Relaxed crystal structures

La3Mg3Ru2 (C2/m), relaxed in r2SCAN:
{"group": "C2/m", "cell": {"a": 15.515, "b": 5.173, "c": 5.175, "beta": 96.99}, "sites": [["La", "2a", 0, 0, 0], ["La", "4i", 0.1701, 0, 0.5638], ["Mg", "2d", 0, 0.5, 0.5], ["Mg", "4i", 0.3612, 0, 0.9704], ["Ru", "4i", 0.1995, 0, 0.1192]]}

LaRuSi3 (I4mm), relaxed in LDA:
{"group": "I4mm", "cell": {"a": 4.202, "c": 9.855}, "sites": [["La", "2a", 0, 0, 0], ["Ru", "2a", 0, 0, 0.6559], ["Si", "2a", 0, 0, 0.4191], ["Si", "4b", 0, 0.5, 0.2617]]}

La4MgSb5 (I4/m), relaxed in r2SCAN:
{"group": "I4/m", "cell": {"a": 10.242, "c": 6.506}, "sites": [["Mg", "2a", 0, 0, 0], ["La", "8h", 0.2012, 0.4028, 0], ["Sb", "2b", 0, 0, 0.5], ["Sb", "8h", 0.2931, 0.0991, 0]]}

La2RuSi3 (P6/mmm), relaxed in r2SCAN:
{"group": "P6/mmm", "cell": {"a": 8.312, "c": 4.349}, "sites": [["La", "1a", 0, 0, 0], ["La", "3f", 0.5, 0, 0], ["Ru", "2d", "1/3", "2/3", 0.5], ["Si", "6m", 0.1674, 0.3348, 0.5]]}

La2MgGe2 (P4/mbm), relaxed in r2SCAN:
{"group": "P4/mbm", "cell": {"a": 7.615, "c": 4.505}, "sites": [["La", "4h", 0.1791, 0.6791, 0.5], ["Mg", "2a", 0, 0, 0], ["Ge", "4g", 0.3817, 0.8817, 0]]}

La8Ru3Si12 (P-6m2), relaxed in r2SCAN:
{"group": "P-6m2", "cell": {"a": 8.336, "c": 8.611}, "sites": [["La", "2g", 0, 0, 0.2513], ["La", "6n", 0.4984, 0.5016, 0.2482], ["Ru", "1c", "1/3", "2/3", 0], ["Ru", "1e", "2/3", "1/3", 0], ["Ru", "1d", "1/3", "2/3", 0.5], ["Si", "3j", 0.1676, 0.8324, 0], ["Si", "3j", 0.832, 0.168, 0], ["Si", "3k", 0.1666, 0.8334, 0.5], ["Si", "3k", 0.837, 0.163, 0.5]]}

La2RuSi3 (Fmmm), relaxed in r2SCAN:
{"group": "Fmmm", "cell": {"a": 8.348, "b": 14.365, "c": 8.724}, "sites": [["La", "8i", 0, 0, 0.2581], ["La", "8f", 0.25, 0.25, 0.25], ["Ru", "8h", 0, 0.3333, 0], ["Si", "8h", 0, 0.1676, 0], ["Si", "16o", 0.2507, 0.0844, 0]]}

MgRuSi (Pnma), relaxed in r2SCAN:
{"group": "Pnma", "cell": {"a": 6.686, "b": 3.98, "c": 6.895}, "sites": [["Mg", "4c", 0.0089, 0.25, 0.1682], ["Ru", "4c", 0.155, 0.25, 0.5563], ["Si", "4c", 0.3006, 0.25, 0.8752]]}

LaMg2Ru3Si3 (P4/nmm), relaxed in r2SCAN:
{"group": "P4/nmm", "origin": 2, "cell": {"a": 4.182, "c": 19.063}, "sites": [["Ru", "2a", 0.75, 0.25, 0], ["Ru", "4f", 0.75, 0.25, 0.3032], ["Si", "2c", 0.25, 0.25, 0.0611], ["Si", "2c", 0.25, 0.25, 0.3662], ["Si", "2c", 0.25, 0.25, 0.7562], ["Mg", "2c", 0.25, 0.25, 0.2043], ["Mg", "2c", 0.25, 0.25, 0.9034], ["La", "2c", 0.25, 0.25, 0.5775]]}

MgRuSi (P4/nmm), relaxed in LDA:
{"group": "P4/nmm", "origin": 2, "cell": {"a": 4.061, "c": 5.851}, "sites": [["Ru", "2a", 0.75, 0.25, 0], ["Si", "2c", 0.25, 0.25, 0.2083], ["Mg", "2c", 0.25, 0.25, 0.6741]]}

MgRuSi (P-62m), relaxed in r2SCAN:
{"group": "P-62m", "cell": {"a": 6.738, "c": 3.31}, "sites": [["Mg", "3g", 0.6107, 0, 0.5], ["Ru", "3f", 0.2678, 0, 0], ["Si", "2c", "1/3", "2/3", 0], ["Si", "1b", 0, 0, 0.5]]}

MgRuSi (Fdd2), relaxed in r2SCAN:
{"group": "Fdd2", "cell": {"a": 4.737, "b": 8.815, "c": 7.993}, "sites": [["Ru", "8a", 0, 0, 0], ["Si", "8a", 0, 0, 0.3187], ["Mg", "8a", 0, 0, 0.6612]]}
